Relaxed point defects in Gd3Y2InPt2 (I-42m)

Each is one defect in a periodic cell, named by the atoms that it adds and removes. Nearby atoms may have rearranged, and its site needn't be the most stable one. Unless it was free, the lattice is the bulk crystal's, which may come from another functional.

One interstitial H atom (Gd6HIn2Pt4Y4, net moment 16.9 μB), relaxed in r2SCAN with the lattice free:
17
Lattice="-7.8478 0 0 0 -7.8478 0 11.7717 11.7717 6.8517" pbc="T T T"
In 0.095 -4.026 0.14
In -3.828 -0.102 0.14
H 0.095 -0.102 0.14
Gd 2.786 -2.793 1.697
Y -1.145 -1.342 1.651
Y 1.335 1.138 1.651
Gd -2.595 2.588 1.697
Pt 1.173 -1.18 3.544
Pt -0.982 0.975 3.544
Gd 4.019 -0.102 3.566
Pt 2.942 2.744 3.589
Gd 0.095 3.821 3.566
Pt 5.097 4.899 3.589
Gd 6.71 6.512 5.435
Gd 9.177 8.979 5.435
Y 5.259 2.581 5.481
Y 2.779 5.062 5.481
